Relaxed structures: C2/m Y2Si2O7(110) on F-43m InAs(110)

4 cells of Y2Si2O7(110) on 4 of InAs(110), with [1-1-2] along [1-1-2]; the film is strained by +3.6% and −4.4% in the plane and +1.0% along its normal. The learned potential PET-MAD placed the film on the substrate, for up to three pairs of terminations. DFT then relaxed up to 6 Å on each side of the interface, with the rest of the substrate held and the rest of the film rigid, and the same atoms of each slab alone.

The interface (44 As, 44 In, 112 O, 32 Si and 32 Y atoms), relaxed in r2SCAN+rVV10:
264
Lattice="4.3047 6.0877 0 -12.914 6.0877 0 0 0 57.6" pbc="T T F"
As -2.147 1.722 6.622
As -10.756 7.81 6.622
As -6.452 7.81 6.622
As -2.147 7.81 6.622
In 0.003 0.433 7.354
In -8.607 6.521 7.354
In -4.302 6.521 7.354
In 0.003 6.521 7.354
In -2.143 3.034 8.933
In -10.752 9.122 8.933
In -6.447 9.122 8.933
In -2.143 9.122 8.933
As -8.6 4.554 9.056
As -4.296 4.554 9.056
As 0.009 4.554 9.056
As -8.6 10.642 9.056
As -2.148 1.553 11.149
As -10.758 7.641 11.149
As -6.453 7.641 11.149
As -2.148 7.641 11.149
In 0.003 0.021 11.208
In -8.606 6.109 11.208
In -4.302 6.109 11.208
In 0.003 6.109 11.208
In -6.457 3.044 13.325
In -2.152 3.044 13.325
In 2.152 3.044 13.325
As -8.609 4.566 13.325
As -4.305 4.566 13.325
As 0 4.566 13.325
In -6.457 9.132 13.325
As -8.609 10.653 13.325
In 0 0 15.478
As -2.152 1.522 15.478
In -8.609 6.088 15.478
In -4.305 6.088 15.478
In 0 6.088 15.478
As -10.762 7.61 15.478
As -6.457 7.61 15.478
As -2.152 7.61 15.478
In -6.457 3.044 17.63
In -2.152 3.044 17.63
In 2.152 3.044 17.63
As -8.609 4.566 17.63
As -4.305 4.566 17.63
As 0 4.566 17.63
In -6.457 9.132 17.63
As -8.609 10.653 17.63
In 0 0 19.782
As -2.152 1.522 19.782
In -8.609 6.088 19.782
In -4.305 6.088 19.782
In 0 6.088 19.782
As -10.762 7.61 19.782
As -6.457 7.61 19.782
As -2.152 7.61 19.782
In -6.457 3.044 21.934
In -2.152 3.044 21.934
In 2.152 3.044 21.934
As -8.609 4.566 21.934
As -4.305 4.566 21.934
As 0 4.566 21.934
In -6.457 9.132 21.934
As -8.609 10.653 21.934
In -0.05 6.145 23.993
As -10.756 7.497 23.993
As -2.163 1.505 24.094
In -8.56 6.058 24.127
In -4.284 6.103 24.087
As -6.431 7.641 24.107
As -2.182 7.686 24.098
In -8.643 12.106 24.142
As -0.023 4.334 25.924
In -10.773 8.968 26.131
As -4.295 4.578 26.245
In -6.353 9.202 26.236
In -2.231 2.944 26.323
In -6.488 3.136 26.26
As -8.645 10.546 26.305
As -8.592 4.746 26.438
In 0.075 6.269 27.547
In -0.159 0.076 28.328
In -4.012 6.229 28.264
In -8.643 6.738 28.34
As -1.911 7.687 28.323
As -11.043 7.833 28.444
As -6.257 7.86 28.499
As -2.303 1.6 28.588
O -1.106 4.712 30.426
O -3.859 5.445 30.431
O -8.526 11.412 30.433
O -8.54 6.499 30.531
Y 0.792 3.345 30.943
O -4.543 9.252 30.938
Y -6.407 10.355 30.897
O 1.701 5.724 30.966
Y -0.368 7.07 30.999
O -1.83 8.626 30.977
Y -5.912 6.453 31.103
O -10.081 8.682 31.231
Si -2.513 4.921 31.275
Si 3.254 6.026 31.436
Si -8.835 7.761 31.534
Si -3.085 9.324 31.638
O -0.469 1.459 31.765
O -7.399 8.598 31.765
O -6.903 4.771 32.017
O -2.863 3.62 32.214
O -1.979 6.094 32.28
O -6.353 11.056 32.945
O 3.245 5.357 32.971
O 0.999 3.548 33.09
O -5.175 6.622 33.051
O -8.885 7.118 33.054
O 0.023 7.738 33.055
O -3.306 8.734 33.188
Si -3.405 2.904 33.613
Si 2.091 4.512 33.864
Si -9.816 6.032 33.886
Si -4.315 7.666 33.954
Y -0.063 1.677 34.121
Y -6.486 4.72 34.23
Y -7.58 9.268 34.204
Y -1.139 6.266 34.292
O -2.189 2.28 34.522
O -4.321 3.974 34.461
O 1.117 5.547 34.646
O -10.894 6.972 34.652
O -5.467 8.575 34.666
O -9.757 9.72 34.729
O -8.696 5.238 34.757
O -3.293 6.831 34.899
O 0.539 3.016 35.946
O -1.588 4.765 35.924
O -5.918 6.06 35.946
O 3.793 6.287 35.924
O -0.537 7.582 35.946
O -8.045 7.808 35.924
O -2.664 9.331 35.924
O -6.994 10.625 35.946
Y -3.779 5.289 36.367
Y 1.602 6.811 36.367
Y -10.236 8.333 36.367
Y -4.855 9.855 36.367
Si -0.379 4.064 36.783
Si -6.836 7.108 36.783
Si -1.455 8.63 36.783
Si -7.912 11.674 36.783
O -4.826 3.66 37.507
O 0.555 5.181 37.507
O -11.283 6.703 37.507
O -5.902 8.225 37.507
O -1.069 3.265 38.019
O -7.526 6.309 38.019
O -2.146 7.83 38.019
O -8.603 10.874 38.019
O -2.691 1.338 38.521
O -9.148 4.381 38.521
O -3.767 5.903 38.521
O -10.224 8.947 38.521
Si -1.758 2.454 39.248
Si -8.215 5.498 39.248
Si -2.834 7.02 39.248
Si -9.292 10.064 39.248
Y -4.813 4.272 39.662
Y 0.568 5.794 39.662
Y -11.27 7.316 39.662
Y -5.889 8.837 39.662
O -0.549 1.749 40.102
O -2.679 3.498 40.089
O -7.006 4.793 40.102
O 2.702 5.02 40.089
O -1.625 6.315 40.102
O -9.136 6.542 40.089
O -3.755 8.064 40.089
O -8.082 9.359 40.102
O -5.264 2.802 41.36
O 0.116 4.324 41.36
O -4.214 5.619 41.382
O -11.721 5.846 41.36
O 1.167 7.141 41.382
O -6.341 7.367 41.36
O -10.671 8.662 41.382
O -5.29 10.184 41.382
Y -2.075 4.848 41.803
Y 3.306 6.37 41.803
Y -8.532 7.892 41.803
Y -3.151 9.414 41.803
Si -4.056 2.101 42.219
Si 1.325 3.623 42.219
Si -10.513 5.145 42.219
Si -5.132 6.667 42.219
O -3.122 3.219 42.943
O 2.259 4.74 42.943
O -9.579 6.262 42.943
O -4.198 7.784 42.943
O 0.634 2.824 43.454
O -5.823 5.867 43.454
O -0.442 7.389 43.454
O -6.899 10.433 43.454
O -0.987 0.897 43.957
O -7.444 3.94 43.957
O -2.063 5.462 43.957
O -8.52 8.506 43.957
Si -0.054 2.013 44.683
Si -6.511 5.057 44.683
Si -1.131 6.579 44.683
Si -7.588 9.623 44.683
Y -3.109 3.83 45.097
Y 2.272 5.353 45.097
Y -9.566 6.874 45.097
Y -4.185 8.396 45.097
O -0.975 3.057 45.524
O -5.302 4.352 45.538
O 0.079 5.874 45.538
O -7.432 6.101 45.524
O -11.759 7.396 45.538
O -2.051 7.623 45.524
O -6.378 8.918 45.538
O -8.508 10.667 45.524
O -3.588 2.354 46.705
O 1.793 3.876 46.705
O -10.045 5.398 46.705
O -4.664 6.92 46.705
O -2.546 5.119 46.857
O 2.835 6.641 46.857
O -9.003 8.163 46.857
O -3.622 9.685 46.857
Y -5.76 2.857 47.251
Y -0.379 4.379 47.251
Y -12.217 5.901 47.251
Y -6.836 7.423 47.251
Si -2.49 1.567 47.62
Si -8.947 4.611 47.62
Si -3.566 6.133 47.62
Si -10.023 9.177 47.62
O -1.531 2.636 48.405
O -7.988 5.68 48.405
O -2.607 7.202 48.405
O -9.064 10.246 48.405
O -4.519 5.3 48.657
O 0.862 6.822 48.657
O -10.976 8.344 48.657
O -5.595 9.866 48.657
O -5.414 3.092 49.478
O -0.033 4.613 49.478
O -11.871 6.136 49.478
O -6.49 7.657 49.478
Si -4.706 4.462 50.086
Si 0.675 5.984 50.086
Si -11.162 7.506 50.086
Si -5.782 9.028 50.086
Y -1.258 3.166 50.449
Y -7.715 6.21 50.449
Y -2.334 7.732 50.449
Y -8.791 10.776 50.449
O -3.228 4.214 50.71
O 2.153 5.736 50.71
O -9.685 7.258 50.71
O -4.304 8.78 50.71
O 0.596 2.108 50.989
O -5.861 5.152 50.989
O -0.48 6.674 50.989
O -6.937 9.717 50.989

The strained slab of C2/m Y2Si2O7(110) alone (112 O, 32 Si and 32 Y atoms), relaxed in r2SCAN+rVV10:
176
Lattice="4.3047 6.0877 0 -12.914 6.0877 0 0 0 33.6" pbc="T T F"
O -6.397 3.066 6.547
O -12.854 6.109 6.547
O -0.969 3.728 6.709
O 1.604 6.725 6.656
O -7.426 6.772 6.709
O -4.853 9.769 6.656
O -3.638 4.452 6.944
O -10.095 7.495 6.943
Y -0.262 7.777 7.04
Y -6.719 10.821 7.04
Y 0.68 2.37 7.118
Y -5.778 5.414 7.118
Si 2.957 6.284 7.411
Si -3.5 9.328 7.411
Si -2.098 4.562 7.507
Si -8.555 7.606 7.507
O -1.469 6.079 7.827
O -7.926 9.123 7.827
O -0.819 1.4 8.39
O -7.276 4.444 8.391
O 2.716 4.99 8.382
O -3.741 8.034 8.382
O -4.213 2.01 9.099
O 1.035 3.192 9.106
O -2.247 4.04 9.112
O -10.67 5.053 9.099
O -5.422 6.236 9.106
O -8.703 7.084 9.112
Si 1.99 4.367 9.721
Si -4.467 7.411 9.721
Si -3.283 3.054 9.969
Si -9.74 6.098 9.969
Y -1.124 6.199 10.181
Y -7.581 9.243 10.18
Y -0.09 1.697 10.389
Y -6.547 4.741 10.389
O 1.071 5.479 10.507
O -5.386 8.523 10.507
O -4.362 3.995 10.731
O -3.289 6.756 10.658
O -10.819 7.039 10.731
O -9.746 9.8 10.658
O -2.254 2.227 10.917
O -8.711 5.271 10.917
O 0.536 3.007 12.005
O -1.591 4.756 11.984
O -5.921 6.051 12.005
O 3.79 6.278 11.984
O -0.54 7.573 12.005
O -8.048 7.8 11.984
O -2.667 9.322 11.984
O -6.997 10.617 12.005
Y -3.782 5.28 12.426
Y 1.599 6.802 12.426
Y -10.239 8.324 12.426
Y -4.858 9.846 12.426
Si -0.382 4.056 12.843
Si -6.839 7.099 12.843
Si -1.458 8.621 12.843
Si -7.915 11.665 12.843
O -4.829 3.651 13.566
O 0.552 5.173 13.566
O -11.286 6.694 13.566
O -5.905 8.216 13.566
O -1.073 3.256 14.078
O -7.53 6.3 14.078
O -2.149 7.821 14.078
O -8.606 10.865 14.078
O -2.694 1.329 14.58
O -9.151 4.373 14.58
O -3.77 5.894 14.58
O -10.227 8.938 14.58
Si -1.761 2.445 15.307
Si -8.218 5.489 15.307
Si -2.838 7.011 15.307
Si -9.295 10.055 15.307
Y -4.816 4.263 15.721
Y 0.565 5.785 15.721
Y -11.273 7.307 15.721
Y -5.892 8.828 15.721
O -2.682 3.489 16.148
O 2.699 5.011 16.148
O -9.139 6.533 16.148
O -3.758 8.055 16.148
O -0.552 1.74 16.162
O -7.009 4.784 16.162
O -1.628 6.306 16.162
O -8.085 9.35 16.162
O -5.268 2.793 17.419
O 0.113 4.315 17.419
O -4.217 5.61 17.441
O -11.725 5.837 17.419
O 1.164 7.132 17.441
O -6.344 7.358 17.419
O -10.674 8.653 17.441
O -5.293 10.175 17.441
Y -2.078 4.839 17.862
Y 3.303 6.361 17.862
Y -8.535 7.883 17.862
Y -3.154 9.405 17.862
Si -4.059 2.092 18.278
Si 1.322 3.614 18.278
Si -10.516 5.136 18.278
Si -5.135 6.658 18.278
O -3.125 3.21 19.002
O 2.256 4.731 19.002
O -9.582 6.253 19.002
O -4.201 7.775 19.002
O 0.631 2.815 19.513
O -5.826 5.858 19.513
O -0.445 7.38 19.513
O -6.902 10.424 19.513
O -0.99 0.888 20.016
O -7.447 3.932 20.016
O -2.066 5.453 20.016
O -8.523 8.497 20.016
Si -0.057 2.004 20.742
Si -6.515 5.048 20.742
Si -1.134 6.57 20.742
Si -7.591 9.614 20.742
Y -3.112 3.822 21.157
Y 2.269 5.344 21.157
Y -9.569 6.865 21.157
Y -4.188 8.387 21.157
O -0.978 3.048 21.584
O -5.305 4.343 21.597
O 0.076 5.865 21.597
O -7.435 6.092 21.584
O -11.762 7.387 21.597
O -2.054 7.614 21.584
O -6.381 8.909 21.597
O -8.511 10.658 21.584
O -3.591 2.345 22.764
O 1.79 3.867 22.764
O -10.048 5.389 22.764
O -4.667 6.911 22.764
O -2.549 5.11 22.916
O 2.832 6.632 22.916
O -9.006 8.154 22.916
O -3.625 9.676 22.916
Y -5.763 2.848 23.31
Y -0.382 4.37 23.31
Y -12.22 5.892 23.31
Y -6.839 7.414 23.31
Si -2.493 1.558 23.679
Si -8.95 4.602 23.679
Si -3.57 6.124 23.679
Si -10.027 9.168 23.679
O -1.534 2.627 24.464
O -7.991 5.671 24.464
O -2.61 7.193 24.464
O -9.067 10.237 24.464
O -4.522 5.291 24.716
O 0.859 6.813 24.716
O -10.979 8.335 24.716
O -5.598 9.857 24.716
O -5.417 3.083 25.538
O -0.036 4.605 25.538
O -11.874 6.127 25.538
O -6.493 7.648 25.538
Si -4.709 4.453 26.145
Si 0.672 5.975 26.145
Si -11.166 7.497 26.145
Si -5.785 9.019 26.145
Y -1.261 3.158 26.508
Y -7.718 6.201 26.508
Y -2.337 7.723 26.508
Y -8.794 10.767 26.508
O -3.231 4.205 26.769
O 2.15 5.727 26.769
O -9.688 7.249 26.769
O -4.307 8.771 26.769
O 0.593 2.099 27.049
O -5.864 5.143 27.049
O -0.483 6.665 27.049
O -6.94 9.709 27.049
